Relaxed point defects in Ca4NiO6 (R-3c)

Each is one defect in a periodic cell, named by the atoms that it adds and removes. Nearby atoms may have rearranged, and its site needn't be the most stable one. Unless it was free, the lattice is the bulk crystal's, which may come from another functional.

Ni in place of one Ca atom (Ca31Ni9O48, charge +2), relaxed in r2SCAN:
88
Lattice="0 0 -11.0752 -9.0933 5.25 -3.6917 9.0933 5.25 -3.6917" pbc="T T T"
O -0.416 9.148 -17.051
Ca -1.689 7.573 -15.695
Ni 0 10.495 -15.694
O -3.967 6.419 -15.52
O 5.16 6.43 -15.52
O 3.024 8.082 -15.506
O -0.964 9.463 -14.341
Ca -2.871 4.976 -13.851
Ca 1.181 7.829 -13.912
Ca 6.191 4.937 -13.788
Ca -4.544 7.874 -13.85
O -0.587 3.784 -13.666
O 1.544 5.453 -13.67
O -0.961 6.522 -13.671
O -7.719 5.563 -13.357
Ni 0.001 10.498 -13.058
O -3.571 6.648 -12.178
O 5.489 6.658 -12.192
O 2.991 7.683 -12.18
O 0.538 1.43 -12.061
Ca -1.711 2.348 -12.022
Ca -5.715 5.248 -12.006
Ca -0.014 5.244 -12.003
Ca 3.348 5.247 -12.006
Ca -1.711 8.147 -11.981
O 0.537 9.069 -11.943
O 2.989 2.819 -11.828
O 5.481 3.848 -11.818
O -3.572 3.856 -11.834
Ni -4.54 7.875 -11.083
Ni 0 -0.001 -10.95
O -7.717 4.925 -10.651
O -0.959 3.971 -10.33
O 1.545 5.039 -10.335
O -0.586 6.708 -10.346
Ca -4.541 2.629 -10.158
Ca -2.871 5.526 -10.158
Ca 6.194 5.564 -10.223
Ca 1.706 7.548 -10.159
Ca 1.181 2.668 -10.09
O -5.175 6.404 -9.983
O 3.951 6.43 -9.985
O -2.989 8.096 -9.969
O -0.966 1.027 -9.661
Ni -0.002 5.256 -9.231
O 3.024 2.426 -8.502
O -3.967 4.084 -8.48
O 5.162 4.069 -8.482
O 0.974 9.323 -8.373
Ca -1.69 2.923 -8.309
Ca -6.204 4.941 -8.289
Ca 2.872 4.973 -8.311
O 7.588 5.503 -8.251
Ca -1.18 7.842 -8.332
Ca -4.543 7.861 -8.312
O 0.59 3.83 -8.121
O -1.551 5.481 -8.137
O 0.945 6.506 -8.141
Ni -4.551 2.629 -7.392
O -0.413 1.346 -6.958
O -5.52 6.633 -6.65
O 3.594 6.636 -6.638
O -2.964 7.678 -6.643
Ca 1.722 2.356 -6.533
Ca 5.685 5.249 -6.463
Ca -3.347 5.25 -6.463
Ca -0.001 5.252 -6.466
Ca 1.724 8.148 -6.398
O -2.965 2.817 -6.287
O -5.526 3.857 -6.277
O 3.592 3.856 -6.287
Ni -4.551 7.869 -5.54
O 0.949 3.997 -4.795
O -1.549 5.022 -4.795
O 0.593 6.669 -4.805
O 7.589 5 -4.682
O 0.97 1.18 -4.563
Ca -4.543 2.628 -4.619
Ca -1.181 2.655 -4.605
Ca 2.872 5.522 -4.617
Ca -6.202 5.555 -4.636
Ni -0.002 5.242 -3.7
O -2.987 2.391 -2.962
O -5.17 4.09 -2.953
O 3.951 4.063 -2.953
Ca 0.002 0 -2.775
Ca 1.707 2.953 -2.774
Ni -4.539 2.622 -1.848

Ni in place of one Ca atom (Ca31Ni9O48, charge +1, atomic moments summing to 2.8 μB), relaxed in r2SCAN:
88
Lattice="0 0 -11.0752 -9.0933 5.25 -3.6917 9.0933 5.25 -3.6917" pbc="T T T"
O -0.566 9.144 -17.173
Ca -1.677 7.59 -15.697
O -3.98 6.41 -15.519
O 5.142 6.425 -15.522
O 3.012 8.088 -15.509
Ni 9.078 5.252 -14.681
O -0.879 9.339 -14.231
Ca -2.866 4.965 -13.851
Ca 1.171 7.878 -13.913
Ca 4.545 7.871 -13.85
Ca 6.236 4.948 -13.789
Ca -4.544 7.867 -13.849
O -0.58 3.784 -13.67
O 1.543 5.469 -13.676
O -0.971 6.496 -13.673
O -7.689 5.45 -13.422
Ni 0.015 10.489 -13.016
O -3.558 6.654 -12.178
O 5.5 6.652 -12.19
O 2.995 7.665 -12.176
Ca -1.699 2.33 -11.993
Ca -5.722 5.239 -11.992
Ca 3.361 5.246 -12.005
Ca -0.004 5.251 -12.006
Ca -1.695 8.165 -12.002
O 0.57 9.071 -11.886
O 2.993 2.833 -11.822
O 5.502 3.842 -11.812
O -3.573 3.851 -11.828
Ni -4.537 7.874 -11.083
O -7.605 5.02 -10.492
O -0.965 4.003 -10.336
O 1.546 5.023 -10.332
O -0.577 6.714 -10.34
Ca -2.864 5.537 -10.159
Ca 6.235 5.541 -10.219
Ca 1.698 7.566 -10.155
Ca 1.164 2.641 -10.104
O -5.138 6.416 -9.979
O 3.964 6.422 -9.984
O -2.988 8.11 -9.975
O -0.941 1.162 -9.81
Ni -0.003 5.255 -9.232
O 3.015 2.401 -8.503
O -3.971 4.08 -8.487
O 5.145 4.073 -8.49
O 0.952 9.293 -8.41
Ni 0.023 0.059 -8.311
Ca -1.695 2.917 -8.322
Ca -6.226 4.944 -8.323
Ca 2.867 4.965 -8.311
Ca -4.541 7.873 -8.309
Ca -1.173 7.864 -8.311
O 7.572 5.469 -8.217
O 0.575 3.81 -8.121
O -1.551 5.491 -8.138
O 0.955 6.491 -8.135
Ni -4.548 2.626 -7.39
O -0.522 1.324 -6.885
O -5.525 6.639 -6.646
O 3.582 6.643 -6.64
O -2.982 7.654 -6.642
Ca 1.709 2.326 -6.518
Ca -3.359 5.249 -6.464
Ca -0.005 5.248 -6.467
Ca 5.703 5.254 -6.468
Ca 1.682 8.17 -6.403
O -2.975 2.827 -6.288
O 3.579 3.849 -6.292
O -5.525 3.856 -6.282
Ni -4.55 7.867 -5.538
O 0.959 4.009 -4.8
O -1.55 5.008 -4.798
O 0.58 6.684 -4.81
O 7.572 5.03 -4.735
Ca -4.546 2.625 -4.619
Ca -1.178 2.631 -4.617
Ca -6.224 5.544 -4.622
Ca 2.865 5.534 -4.618
O 0.946 1.218 -4.519
Ni -0.004 5.243 -3.701
O -2.99 2.393 -2.957
O -5.156 4.087 -2.952
O 3.965 4.071 -2.947
Ca 0.002 0.007 -2.773
Ca 1.697 2.938 -2.774
Ni -4.544 2.624 -1.85
O 0.582 1.428 -1.023
